Relaxed structures from a DFT study of Al on Ge's site in GeO2 (P42/mnm)

They can include metastable forms and reference structures, such as a clean host or a free molecule. Learned potentials proposed many of the starting structures, and made any amorphous part.

A periodic cell (1 Al, 47 Ge and 96 O atoms, net moment 1 μB), relaxed in HSE06:
144
Lattice="0 8.8155 8.5845 8.8155 0 -8.5845 0 8.8155 -8.5845" pbc="T T T"
O 7.472 7.463 -14.308
O 7.965 9.666 -12.874
Ge 6.611 11.019 -12.869
O 7.47 7.456 -11.451
Ge 8.803 4.395 -11.449
Ge 4.408 8.816 -11.447
O 5.758 10.166 -11.448
O 7.465 11.873 -11.447
Ge 8.812 13.22 -11.448
O 7.956 5.254 -10.021
Ge 6.61 6.613 -10.017
O 5.254 7.947 -10.029
O 3.539 9.662 -10.029
O 7.965 9.665 -10.017
Ge 6.612 11.02 -10.001
O 5.257 12.373 -10.017
O 7.966 14.085 -10.02
O 7.465 3.058 -8.578
Ge 4.408 4.41 -8.584
Ge 8.815 4.407 -8.583
O 5.76 5.756 -8.587
O 3.065 7.473 -8.598
O 7.463 7.466 -8.585
Ge 0.002 8.816 -8.584
Ge 4.426 8.834 -8.596
Ge 8.807 8.83 -8.574
O 5.74 10.148 -8.619
O 3.058 11.871 -8.585
O 7.459 11.867 -8.592
Ge 4.422 13.215 -8.574
Ge 8.778 13.186 -8.591
O 5.766 14.574 -8.581
O 7.468 16.28 -8.581
O 7.962 0.853 -7.152
O 5.26 3.555 -7.152
O 3.558 5.267 -7.154
O 7.96 5.262 -7.153
Ge 2.228 6.636 -7.173
Ge 6.607 6.616 -7.155
O 0.859 7.966 -7.154
O 5.261 7.961 -7.156
O 3.553 9.669 -7.156
Ge 2.208 11.015 -7.155
Al 6.558 10.966 -7.21
Ge 6.608 15.431 -7.152
Ge 6.61 2.202 -7.146
O 7.966 9.684 -7.139
O 5.276 12.374 -7.139
O 7.961 14.069 -7.138
O 5.757 1.35 -5.719
O 3.055 3.065 -5.723
O 7.464 3.056 -5.719
Ge 4.413 4.412 -5.721
Ge 8.814 4.407 -5.723
O 1.381 5.789 -5.725
O 5.758 5.759 -5.723
O 3.069 7.477 -5.724
O 7.461 7.465 -5.722
Ge 0.004 8.821 -5.721
Ge 4.425 8.833 -5.722
Ge 8.808 8.813 -5.74
O 1.351 10.166 -5.723
O 5.755 10.163 -5.715
O 3.057 11.869 -5.722
O 7.478 11.885 -5.731
Ge 4.405 13.216 -5.74
O 5.756 14.578 -5.723
O 5.258 3.557 -4.29
O 3.555 5.269 -4.29
O 7.961 5.263 -4.293
Ge 2.225 6.633 -4.284
Ge 6.61 6.612 -4.291
O 0.861 7.963 -4.29
O 5.257 7.958 -4.283
O 3.55 9.665 -4.283
O 7.957 9.696 -4.307
Ge 6.539 10.947 -4.259
Ge 2.204 11.018 -4.291
O 0.855 12.369 -4.293
O 5.288 12.365 -4.307
O 3.562 14.067 -4.298
O 7.959 14.065 -4.31
Ge 6.605 15.434 -4.296
O 5.261 16.778 -4.294
O 3.049 3.062 -2.866
Ge 4.406 4.411 -2.856
O 1.347 5.755 -2.87
O 5.76 5.761 -2.859
O 7.463 7.477 -2.864
Ge 0.003 8.814 -2.856
Ge 4.391 8.799 -2.852
O 1.353 10.168 -2.859
O 3.069 11.871 -2.864
O 7.447 11.855 -2.871
Ge 4.412 13.226 -2.864
O 1.349 14.572 -2.867
O 5.765 14.565 -2.869
O 3.053 16.276 -2.867
O 3.055 7.463 -2.849
O 5.737 10.145 -2.828
Ge 2.205 2.203 -1.433
O 0.846 3.549 -1.436
O 3.553 5.261 -1.424
Ge 2.193 6.601 -1.424
Ge 6.615 6.613 -1.43
O 0.853 7.961 -1.424
O 5.257 7.955 -1.423
O 3.547 9.665 -1.423
O 7.96 9.67 -1.431
Ge 2.205 11.023 -1.43
Ge 6.614 11.022 -1.416
O 0.862 12.374 -1.435
O 5.262 12.368 -1.431
O 3.556 14.076 -1.434
Ge 2.196 15.42 -1.431
O 0.852 16.779 -1.434
O 1.348 1.352 -0.002
O 1.344 5.752 0.001
O 3.054 7.462 0.002
Ge 4.404 8.812 0.002
O 1.35 10.174 0.003
O 5.757 10.165 0.006
O 3.057 11.876 0.004
O 1.347 14.57 0.007
O 0.854 3.552 1.431
O 3.547 5.265 1.428
Ge 2.203 6.611 1.431
O 0.857 7.955 1.428
O 5.261 7.963 1.433
O 3.555 9.669 1.433
Ge 2.208 11.016 1.432
O 0.846 12.369 1.446
O 1.35 5.758 2.864
O 3.057 7.465 2.864
Ge 4.407 8.815 2.862
O 1.355 10.164 2.862
Ge 0.09 13.313 2.857
Ge 2.203 6.611 4.292
O 0.843 7.97 4.287
O 3.554 9.669 4.29
Ge 2.211 11.013 4.289
O 0.842 12.367 4.275
Ge 0.003 8.82 5.72
O 1.342 10.173 5.716

A periodic cell (1 Al, 47 Ge and 96 O atoms, charge -1), relaxed in HSE06:
144
Lattice="0 8.8155 8.5845 8.8155 0 -8.5845 0 8.8155 -8.5845" pbc="T T T"
O 7.465 7.47 -14.307
O 7.966 5.271 -12.871
Ge 6.614 6.611 -12.877
O 5.263 7.964 -12.876
O 7.962 9.669 -12.873
Ge 6.611 11.019 -12.865
Ge 8.813 4.405 -11.447
O 7.464 7.465 -11.445
Ge 4.41 8.818 -11.444
O 5.759 10.167 -11.44
O 7.464 11.872 -11.44
Ge 8.813 13.221 -11.444
O 7.96 5.26 -10.016
Ge 6.609 6.612 -10.015
O 5.257 7.952 -10.021
O 3.544 9.665 -10.021
O 7.966 9.664 -10.014
Ge 6.611 11.019 -9.98
O 5.256 12.374 -10.014
O 7.966 14.087 -10.021
O 7.464 3.057 -8.587
O 5.758 5.753 -8.585
O 3.061 7.469 -8.584
O 7.464 7.457 -8.586
Ge 4.436 8.845 -8.586
Ge 8.807 8.824 -8.569
O 5.753 10.161 -8.59
O 7.47 11.878 -8.59
Ge 4.416 13.215 -8.569
Ge 8.786 13.194 -8.586
O 7.96 0.856 -7.154
Ge 6.611 2.204 -7.154
O 5.263 3.552 -7.154
O 3.557 5.258 -7.154
O 7.959 5.259 -7.154
Ge 2.204 6.612 -7.154
Ge 6.606 6.616 -7.154
O 0.85 7.965 -7.154
O 5.259 7.956 -7.154
O 3.547 9.667 -7.154
O 7.974 9.657 -7.154
Ge 2.208 11.014 -7.154
Al 6.611 11.02 -7.154
O 5.249 12.382 -7.154
O 7.964 14.083 -7.154
Ge 6.617 15.423 -7.154
O 5.759 1.351 -5.72
O 3.062 3.058 -5.722
O 7.464 3.057 -5.72
Ge 4.408 4.407 -5.721
O 1.347 5.755 -5.723
O 5.758 5.753 -5.722
O 3.061 7.469 -5.723
O 7.464 7.457 -5.722
Ge -0.001 8.816 -5.721
Ge 4.437 8.845 -5.721
Ge 8.807 8.824 -5.738
O 1.345 10.166 -5.722
O 5.753 10.161 -5.717
O 3.048 11.872 -5.722
O 7.47 11.878 -5.717
Ge 4.416 13.215 -5.738
Ge 8.786 13.194 -5.721
O 5.759 14.582 -5.722
O 3.556 0.856 -4.292
Ge 2.203 2.207 -4.292
O 0.863 3.559 -4.287
O 5.261 3.555 -4.289
O 3.555 5.26 -4.289
O 7.96 5.26 -4.292
Ge 2.204 6.612 -4.3
Ge 6.609 6.612 -4.292
O 0.852 7.964 -4.289
O 5.257 7.952 -4.287
O 3.544 9.665 -4.287
O 7.966 9.665 -4.293
Ge 2.204 11.017 -4.292
Ge 6.611 11.019 -4.327
O 0.851 12.368 -4.292
O 5.256 12.374 -4.293
O 3.554 14.077 -4.299
O 3.057 3.057 -2.86
Ge 4.407 4.409 -2.853
O 1.351 5.759 -2.861
O 5.758 5.758 -2.86
O 3.056 7.465 -2.861
O 7.464 7.465 -2.863
Ge 0 8.815 -2.853
Ge 4.41 8.818 -2.863
O 1.35 10.166 -2.86
O 5.759 10.167 -2.867
O 3.057 11.873 -2.863
O 7.464 11.872 -2.867
Ge 4.407 13.224 -2.869
O 1.351 14.574 -2.861
O 5.758 14.574 -2.863
O 3.056 16.28 -2.861
Ge 2.204 2.201 -1.431
O 0.851 3.552 -1.431
O 3.554 5.262 -1.424
Ge 2.204 6.612 -1.432
Ge 6.614 6.611 -1.431
O 0.853 7.962 -1.424
O 5.263 7.964 -1.431
O 3.556 9.671 -1.431
O 7.962 9.669 -1.434
Ge 2.203 11.022 -1.431
Ge 6.611 11.019 -1.443
O 0.863 12.374 -1.436
O 5.261 12.37 -1.434
O 3.555 14.075 -1.434
Ge 2.204 15.427 -1.422
O 0.852 16.779 -1.434
O 1.345 1.35 0
O 3.048 3.056 -0.001
Ge 0 4.408 0
O 1.348 5.756 -0.003
O 5.759 5.767 -0.001
O 3.059 7.467 -0.003
O 7.465 7.47 0
Ge 4.407 8.816 0
O 1.359 10.167 -0.001
O 5.759 10.167 -0.003
O 3.062 11.873 0
Ge 4.408 13.223 -0.002
O 1.347 14.57 0.001
O 0.851 3.551 1.431
O 3.541 5.274 1.431
Ge 2.204 6.612 1.431
O 0.866 7.949 1.431
O 5.264 7.964 1.431
O 3.556 9.672 1.431
Ge 2.199 11.025 1.431
O 0.86 12.372 1.431
Ge 0 4.408 2.862
O 1.348 5.756 2.864
O 3.059 7.467 2.864
Ge 4.407 8.816 2.862
O 1.359 10.167 2.863
Ge 2.204 6.612 4.293
O 0.853 7.962 4.285
Ge 0 8.815 5.715
O 1.35 10.166 5.722
Ge -0.001 8.816 8.582

A periodic cell (1 Al, 47 Ge and 96 O atoms, net moment 1 μB), relaxed in DD-r2SCAN (24.9% exact exchange):
144
Lattice="0 8.7384 8.5328 8.7384 0 -8.5328 0 8.7384 -8.5328" pbc="T T T"
O 7.409 7.4 -14.221
O 7.891 9.583 -12.797
Ge 6.552 10.922 -12.792
Ge 8.725 4.356 -11.381
O 7.406 7.393 -11.382
Ge 4.368 8.738 -11.378
O 5.704 10.074 -11.379
O 7.402 11.771 -11.379
Ge 8.735 13.104 -11.379
O 7.883 5.209 -9.96
Ge 6.552 6.555 -9.957
O 5.209 7.873 -9.969
O 3.503 9.579 -9.969
O 7.892 9.582 -9.957
O 5.213 12.262 -9.957
O 7.894 13.965 -9.959
Ge 6.554 10.924 -9.942
O 5.684 10.054 -8.573
O 7.402 3.033 -8.525
Ge 4.369 4.371 -8.533
Ge 8.737 4.368 -8.531
O 5.706 5.702 -8.535
O 3.039 7.409 -8.547
O 7.4 7.403 -8.533
Ge 4.383 8.753 -8.545
Ge 8.729 8.753 -8.521
O 7.397 11.767 -8.543
Ge 4.384 13.098 -8.521
Ge 8.703 13.073 -8.539
O 5.713 14.443 -8.529
O 7.405 16.14 -8.529
Al 6.495 10.864 -7.172
O 7.889 0.848 -7.109
Ge 6.551 2.182 -7.102
O 5.216 3.52 -7.109
O 3.524 5.224 -7.111
O 7.887 5.218 -7.11
Ge 2.21 6.579 -7.13
Ge 6.549 6.558 -7.112
O 0.854 7.894 -7.111
O 5.216 7.888 -7.114
O 3.519 9.586 -7.114
O 7.894 9.601 -7.096
Ge 2.188 10.919 -7.112
O 5.231 12.264 -7.096
O 7.89 13.949 -7.094
Ge 6.55 15.295 -7.109
O 5.703 1.335 -5.684
O 3.03 3.04 -5.688
O 7.4 3.032 -5.685
Ge 4.373 4.373 -5.686
Ge 8.737 4.368 -5.689
O 1.371 5.74 -5.69
O 5.704 5.706 -5.688
O 3.045 7.415 -5.689
O 7.397 7.402 -5.687
Ge 0.004 8.743 -5.686
Ge 8.73 8.735 -5.705
Ge 4.384 8.753 -5.688
O 1.336 10.074 -5.688
O 5.7 10.07 -5.678
O 3.033 11.766 -5.687
O 7.416 11.785 -5.694
Ge 4.365 13.099 -5.705
O 5.704 14.446 -5.688
O 5.214 3.523 -4.264
O 3.521 5.225 -4.264
O 7.888 5.219 -4.267
Ge 2.206 6.576 -4.257
Ge 6.551 6.553 -4.265
O 0.856 7.891 -4.264
O 5.213 7.885 -4.256
O 3.516 9.583 -4.256
O 7.884 9.614 -4.281
Ge 2.184 10.921 -4.265
O 0.849 12.258 -4.267
O 5.245 12.254 -4.281
O 3.528 13.946 -4.272
O 7.887 13.945 -4.285
Ge 6.547 15.298 -4.27
O 5.216 16.627 -4.268
Ge 6.475 10.845 -4.227
O 1.331 5.701 -2.853
O 7.383 11.752 -2.854
O 1.334 14.442 -2.85
O 5.712 14.434 -2.852
O 3.028 16.136 -2.85
O 3.024 3.038 -2.849
Ge 4.367 4.372 -2.838
O 5.706 5.707 -2.841
O 3.03 7.399 -2.831
O 7.399 7.414 -2.847
Ge 0.002 8.737 -2.838
Ge 4.351 8.721 -2.834
O 1.338 10.076 -2.841
O 5.682 10.051 -2.806
O 3.044 11.769 -2.847
Ge 4.373 13.11 -2.847
Ge 2.185 2.183 -1.424
O 0.84 3.515 -1.428
O 3.518 5.217 -1.415
Ge 2.172 6.542 -1.415
Ge 6.557 6.554 -1.421
O 0.848 7.888 -1.415
O 5.212 7.882 -1.414
O 3.512 9.582 -1.414
O 7.887 9.588 -1.422
Ge 2.185 10.926 -1.421
Ge 6.556 10.926 -1.405
O 0.857 12.263 -1.426
O 5.218 12.257 -1.422
O 3.521 13.955 -1.425
Ge 2.176 15.284 -1.423
O 0.847 16.629 -1.425
Ge 0.001 0 0
O 1.332 1.337 -0.002
O 3.033 3.031 -0.001
O 1.329 5.698 0.001
O 3.029 7.399 0.002
Ge 4.364 8.734 0.003
O 1.335 10.083 0.004
O 5.704 10.073 0.007
O 3.032 11.775 0.004
O 1.332 14.44 0.007
O 0.848 3.518 1.423
O 3.513 5.221 1.419
Ge 2.183 6.552 1.423
O 0.851 7.882 1.419
O 5.217 7.89 1.425
O 3.52 9.586 1.425
Ge 2.187 10.92 1.424
O 0.841 12.26 1.439
O 1.335 5.704 2.847
O 3.032 7.402 2.847
Ge 4.367 8.737 2.845
O 1.338 10.074 2.845
Ge 0.095 13.203 2.84
O 0.837 12.257 4.248
Ge 2.183 6.553 4.265
O 0.838 7.898 4.261
O 3.519 9.586 4.265
Ge 2.19 10.917 4.263
Ge 0.001 8.742 5.686
O 1.326 10.082 5.681

A periodic cell (1 Al, 47 Ge and 96 O atoms, charge -1), relaxed in DD-r2SCAN (24.9% exact exchange):
144
Lattice="0 8.7384 8.5328 8.7384 0 -8.5328 0 8.7384 -8.5328" pbc="T T T"
O 7.402 7.408 -14.219
Ge 8.737 8.739 -14.218
O 7.894 5.229 -12.792
Ge 6.556 6.554 -12.798
O 5.219 7.892 -12.797
O 7.889 9.587 -12.794
Ge 6.553 10.923 -12.786
Ge 8.735 4.367 -11.377
O 7.401 7.403 -11.374
Ge 4.371 8.741 -11.374
O 5.705 10.076 -11.37
O 7.401 11.771 -11.37
Ge 8.735 13.106 -11.374
O 7.887 5.216 -9.954
Ge 6.551 6.554 -9.954
O 5.212 7.88 -9.959
O 3.509 9.582 -9.959
O 7.894 9.583 -9.953
O 5.213 12.264 -9.953
O 7.894 13.967 -9.959
Ge 6.553 10.923 -9.918
Ge 8.737 0.001 -8.534
O 7.401 3.033 -8.534
Ge 4.369 4.369 -8.534
O 5.704 5.7 -8.532
O 3.036 7.406 -8.531
O 7.401 7.394 -8.533
Ge 8.729 8.748 -8.516
Ge 4.395 8.765 -8.533
O 5.698 10.069 -8.54
O 7.408 11.778 -8.54
Ge 4.378 13.099 -8.516
Ge 8.712 13.082 -8.533
O 7.887 0.851 -7.109
Ge 6.553 2.185 -7.109
O 5.219 3.519 -7.109
O 3.523 5.216 -7.109
O 7.886 5.216 -7.109
Ge 2.184 6.554 -7.109
Ge 6.549 6.559 -7.109
O 0.845 7.893 -7.109
O 5.214 7.883 -7.109
O 3.512 9.584 -7.109
O 7.902 9.575 -7.109
Ge 2.188 10.919 -7.109
Al 6.553 10.923 -7.109
O 5.204 12.272 -7.109
O 7.892 13.964 -7.109
Ge 6.558 15.288 -7.109
O 5.706 1.337 -5.684
O 3.038 3.034 -5.687
O 7.401 3.033 -5.684
Ge 4.369 4.369 -5.685
O 1.332 5.702 -5.687
O 5.704 5.7 -5.687
O 3.036 7.406 -5.687
O 7.401 7.394 -5.686
Ge 8.729 8.748 -5.702
Ge 4.395 8.765 -5.686
O 1.33 10.075 -5.687
O 5.698 10.069 -5.679
O 3.024 11.771 -5.686
O 7.408 11.778 -5.679
Ge 4.378 13.099 -5.702
Ge 8.712 13.082 -5.686
O 5.705 14.453 -5.686
O 3.522 0.851 -4.264
Ge 2.184 2.187 -4.265
O 0.859 3.526 -4.259
O 5.217 3.521 -4.262
O 3.521 5.217 -4.262
O 7.887 5.216 -4.264
Ge 2.184 6.554 -4.272
Ge 6.551 6.554 -4.265
O 0.847 7.891 -4.262
O 5.212 7.88 -4.259
O 3.509 9.583 -4.259
O 7.894 9.583 -4.266
Ge 2.184 10.921 -4.265
Ge 6.553 10.923 -4.3
O 0.846 12.257 -4.264
O 5.213 12.264 -4.266
O 3.52 13.957 -4.272
Ge 4.368 13.109 -2.851
O 3.033 3.033 -2.842
Ge 4.368 4.37 -2.835
O 1.336 5.706 -2.842
O 5.705 5.705 -2.842
O 3.032 7.402 -2.842
O 7.401 7.403 -2.844
Ge 0 8.738 -2.835
Ge 4.371 8.741 -2.845
O 1.335 10.075 -2.842
O 5.705 10.076 -2.848
O 3.033 11.772 -2.844
O 7.401 11.771 -2.848
O 1.336 14.444 -2.843
O 5.705 14.444 -2.844
O 3.032 16.141 -2.843
Ge 2.184 2.183 -1.421
O 0.846 3.519 -1.421
O 3.52 5.218 -1.414
Ge 2.184 6.554 -1.421
Ge 6.556 6.554 -1.421
O 0.848 7.89 -1.414
O 5.219 7.892 -1.421
O 3.522 9.59 -1.421
O 7.889 9.587 -1.424
Ge 2.184 10.926 -1.421
Ge 6.553 10.923 -1.433
O 0.858 12.264 -1.426
O 5.217 12.26 -1.424
O 3.521 13.955 -1.424
Ge 2.184 15.293 -1.414
O 0.847 16.63 -1.424
O 1.33 1.336 0.001
O 3.024 3.033 0
Ge -0.001 4.369 0.001
O 1.333 5.703 -0.001
O 5.705 5.714 0
O 3.035 7.405 -0.001
O 7.402 7.408 0.001
Ge 4.369 8.739 0.001
O 1.344 10.076 0
O 5.705 10.076 -0.001
O 3.038 11.772 0.001
O 1.332 14.441 0.001
O 0.846 3.518 1.423
O 3.507 5.231 1.423
Ge 2.184 6.554 1.423
O 0.861 7.877 1.423
O 5.22 7.893 1.423
O 3.523 9.59 1.424
Ge 2.18 10.928 1.424
O 0.855 12.263 1.423
Ge -0.001 4.369 2.846
O 1.333 5.703 2.848
O 3.035 7.405 2.848
Ge 4.369 8.739 2.846
O 1.344 10.076 2.847
Ge 2.184 6.554 4.268
O 0.848 7.89 4.261
Ge 0 8.738 5.682
O 1.335 10.075 5.689

A periodic cell (1 Al, 47 Ge and 96 O atoms, charge -1), relaxed in r2SCAN:
144
Lattice="0 8.8232 8.6103 8.8232 0 -8.6103 0 8.8232 -8.6103" pbc="T T T"
O 7.472 7.478 -14.349
Ge 8.822 8.824 -14.347
O 7.972 5.277 -12.909
Ge 6.619 6.618 -12.914
O 5.269 7.97 -12.914
O 7.967 9.679 -12.91
Ge 6.617 11.029 -12.902
Ge 8.82 4.41 -11.481
O 7.472 7.473 -11.478
Ge 4.413 8.826 -11.477
O 5.763 10.175 -11.473
O 7.471 11.884 -11.473
Ge 8.82 13.233 -11.477
O 7.965 5.266 -10.045
Ge 6.614 6.618 -10.044
O 5.262 7.958 -10.049
O 3.546 9.675 -10.049
O 7.971 9.675 -10.042
Ge 6.617 11.029 -10.008
O 5.262 12.384 -10.042
O 7.972 14.101 -10.049
Ge 8.822 0.001 -8.611
O 7.471 3.061 -8.612
Ge 4.411 4.412 -8.611
O 5.761 5.757 -8.609
O 3.064 7.477 -8.609
O 7.471 7.465 -8.61
Ge 8.813 8.833 -8.593
Ge 4.44 8.852 -8.611
O 5.758 10.17 -8.612
O 7.476 11.889 -8.612
Ge 4.42 13.226 -8.593
Ge 8.794 13.206 -8.611
O 7.965 0.858 -7.174
Ge 6.617 2.206 -7.174
O 5.268 3.555 -7.174
O 3.559 5.264 -7.174
O 7.964 5.265 -7.174
Ge 2.205 6.618 -7.174
Ge 6.612 6.622 -7.174
O 0.852 7.971 -7.174
O 5.264 7.961 -7.174
O 3.549 9.676 -7.174
O 7.978 9.669 -7.174
Ge 2.21 11.024 -7.174
Al 6.617 11.029 -7.174
O 5.256 12.39 -7.174
O 7.97 14.097 -7.174
Ge 6.622 15.437 -7.174
Ge 8.813 8.833 -5.755
Ge 4.42 13.226 -5.755
O 5.762 1.352 -5.736
O 3.066 3.062 -5.738
O 7.471 3.061 -5.736
Ge 4.411 4.412 -5.737
O 1.346 5.759 -5.739
O 5.761 5.757 -5.738
O 3.064 7.477 -5.739
O 7.471 7.465 -5.738
Ge 4.44 8.852 -5.737
O 1.345 10.174 -5.738
O 5.758 10.17 -5.735
O 3.052 11.884 -5.738
O 7.476 11.889 -5.735
Ge 8.794 13.207 -5.737
O 5.763 14.594 -5.738
O 3.557 0.858 -4.303
Ge 2.205 2.209 -4.304
O 0.865 3.561 -4.298
O 5.266 3.557 -4.3
O 3.557 5.266 -4.301
O 7.965 5.266 -4.303
Ge 2.205 6.618 -4.312
Ge 6.614 6.618 -4.304
O 0.853 7.97 -4.301
O 5.262 7.958 -4.298
O 3.546 9.675 -4.298
O 7.971 9.675 -4.305
Ge 2.205 11.027 -4.304
Ge 6.617 11.029 -4.34
O 0.853 12.378 -4.303
O 5.262 12.384 -4.305
O 3.555 14.091 -4.311
O 3.061 3.061 -2.867
Ge 4.41 4.413 -2.86
O 1.35 5.763 -2.869
O 5.762 5.762 -2.867
O 3.06 7.473 -2.869
O 7.472 7.473 -2.87
Ge 0 8.823 -2.86
Ge 4.413 8.826 -2.87
O 1.35 10.174 -2.867
O 5.762 10.175 -2.875
O 3.061 11.884 -2.87
O 7.471 11.884 -2.875
Ge 4.41 13.236 -2.877
O 1.35 14.586 -2.869
O 5.762 14.586 -2.87
O 3.06 16.296 -2.869
Ge 2.205 2.204 -1.434
O 0.853 3.554 -1.434
O 3.555 5.268 -1.426
Ge 2.205 6.618 -1.435
Ge 6.619 6.618 -1.434
O 0.855 7.968 -1.426
O 5.269 7.97 -1.434
O 3.557 9.681 -1.434
O 7.967 9.679 -1.437
Ge 2.205 11.032 -1.434
Ge 6.617 11.029 -1.446
O 0.865 12.384 -1.439
O 5.266 12.38 -1.438
O 3.557 14.089 -1.437
Ge 2.205 15.441 -1.426
O 0.853 16.793 -1.437
O 1.345 1.351 0.001
O 3.052 3.061 0
Ge -0.001 4.412 0.001
O 1.348 5.76 -0.001
O 5.763 5.771 0
O 3.063 7.476 -0.001
O 7.472 7.478 0.001
Ge 4.411 8.824 0.001
O 1.358 10.175 0
O 5.762 10.175 -0.002
O 3.066 11.885 0.001
O 1.346 14.582 0.002
O 0.852 3.554 1.436
O 3.543 5.28 1.436
Ge 2.205 6.618 1.436
O 0.867 7.955 1.436
O 5.269 7.971 1.436
O 3.558 9.682 1.436
Ge 2.201 11.035 1.436
O 0.862 12.382 1.436
Ge -0.001 4.412 2.872
O 1.348 5.76 2.874
O 3.063 7.476 2.874
Ge 4.411 8.824 2.872
O 1.358 10.175 2.873
Ge 2.205 6.618 4.307
O 0.855 7.968 4.299
Ge 0 8.823 5.733
O 1.35 10.175 5.74

The perfect supercell (48 Ge and 96 O atoms), relaxed in HSEsol:
144
Lattice="0 8.7437 8.5478 8.7437 0 -8.5478 0 8.7437 -8.5478" pbc="T T T"
O 7.406 7.407 -14.246
O 7.895 5.221 -12.821
Ge 6.557 6.558 -12.821
O 5.22 7.895 -12.821
O 7.894 9.593 -12.821
O 7.406 7.407 -11.396
Ge 4.371 8.744 -11.396
O 5.709 10.081 -11.396
O 7.406 11.778 -11.396
O 7.895 5.221 -9.972
Ge 6.557 6.558 -9.972
O 5.22 7.895 -9.972
O 3.523 9.593 -9.972
O 7.894 9.593 -9.972
Ge 6.557 10.93 -9.972
O 5.22 12.267 -9.972
O 7.895 13.964 -9.972
O 7.406 3.035 -8.547
Ge 4.371 4.372 -8.547
O 5.709 5.709 -8.547
O 3.034 7.407 -8.547
O 7.406 7.406 -8.547
Ge 4.371 8.744 -8.547
O 5.709 10.081 -8.547
O 7.406 11.778 -8.547
O 7.895 0.849 -7.123
Ge 6.557 2.186 -7.123
O 5.22 3.523 -7.123
O 3.523 5.221 -7.123
O 7.894 5.221 -7.123
Ge 2.186 6.558 -7.123
Ge 6.557 6.558 -7.123
O 0.848 7.895 -7.123
O 5.22 7.895 -7.123
O 3.523 9.593 -7.123
O 7.895 9.593 -7.123
Ge 2.186 10.93 -7.123
Ge 6.557 10.93 -7.123
O 5.22 12.267 -7.123
O 7.895 13.964 -7.123
Ge 6.557 15.302 -7.123
O 5.709 1.338 -5.698
O 3.034 3.035 -5.698
O 7.406 3.035 -5.698
Ge 4.371 4.372 -5.698
O 1.337 5.709 -5.698
O 5.709 5.709 -5.698
O 3.034 7.407 -5.698
O 7.406 7.406 -5.698
Ge 0 8.744 -5.698
Ge 4.372 8.744 -5.698
O 1.337 10.081 -5.698
O 5.709 10.081 -5.698
O 3.034 11.778 -5.698
O 7.406 11.778 -5.698
Ge 4.371 13.116 -5.698
O 5.709 14.453 -5.698
O 3.523 0.849 -4.273
Ge 2.186 2.186 -4.273
Ge 6.557 2.186 -4.273
O 0.848 3.523 -4.273
O 5.22 3.523 -4.273
O 3.523 5.221 -4.273
O 7.894 5.221 -4.273
Ge 2.186 6.558 -4.273
Ge 6.557 6.558 -4.273
O 0.848 7.895 -4.273
O 5.22 7.895 -4.273
O 3.523 9.593 -4.273
O 7.895 9.593 -4.273
Ge 2.186 10.93 -4.273
Ge 6.557 10.93 -4.273
O 0.848 12.267 -4.273
O 5.22 12.267 -4.273
O 3.523 13.964 -4.273
O 3.034 3.035 -2.849
Ge 0 4.372 -2.849
Ge 4.371 4.372 -2.849
O 1.337 5.709 -2.849
O 5.709 5.709 -2.849
O 3.034 7.407 -2.849
O 7.406 7.407 -2.849
Ge 0 8.744 -2.849
Ge 4.371 8.744 -2.849
O 1.337 10.081 -2.849
O 5.709 10.081 -2.849
O 3.034 11.778 -2.849
O 7.406 11.778 -2.849
Ge 0 13.116 -2.849
Ge 4.371 13.116 -2.849
O 1.337 14.453 -2.849
O 5.709 14.453 -2.849
O 3.034 16.15 -2.849
Ge 2.186 2.186 -1.424
O 0.848 3.523 -1.424
O 3.523 5.221 -1.424
Ge 2.186 6.558 -1.424
Ge 6.557 6.558 -1.424
O 0.848 7.895 -1.424
O 5.22 7.895 -1.424
O 3.523 9.593 -1.424
O 7.895 9.593 -1.424
Ge 2.186 10.93 -1.424
Ge 6.557 10.93 -1.424
O 0.848 12.267 -1.424
O 5.22 12.267 -1.424
O 3.523 13.964 -1.424
Ge 2.186 15.302 -1.424
O 0.848 16.639 -1.424
Ge 0 0 0.001
O 1.337 1.338 0.001
O 3.034 3.035 0.001
Ge 0 4.372 0.001
Ge 4.371 4.372 0.001
O 1.337 5.709 0.001
O 5.709 5.709 0.001
O 3.034 7.407 0.001
O 7.406 7.407 0.001
Ge 0 8.744 0.001
Ge 4.371 8.744 0.001
O 1.337 10.081 0.001
O 5.709 10.081 0.001
O 3.034 11.778 0.001
Ge 0 13.116 0.001
O 1.337 14.453 0.001
O 0.848 3.523 1.425
O 3.523 5.221 1.425
Ge 2.186 6.558 1.425
O 0.848 7.895 1.425
O 5.22 7.895 1.425
O 3.523 9.593 1.425
Ge 2.186 10.93 1.425
O 0.848 12.267 1.425
Ge 0 4.372 2.85
O 1.337 5.709 2.85
O 3.034 7.407 2.85
Ge 0 8.744 2.85
Ge 4.371 8.744 2.85
O 1.337 10.081 2.85
Ge 0 13.116 2.85
Ge 2.186 6.558 4.275
O 0.848 7.895 4.275
Ge 0 8.744 5.699
O 1.337 10.081 5.699
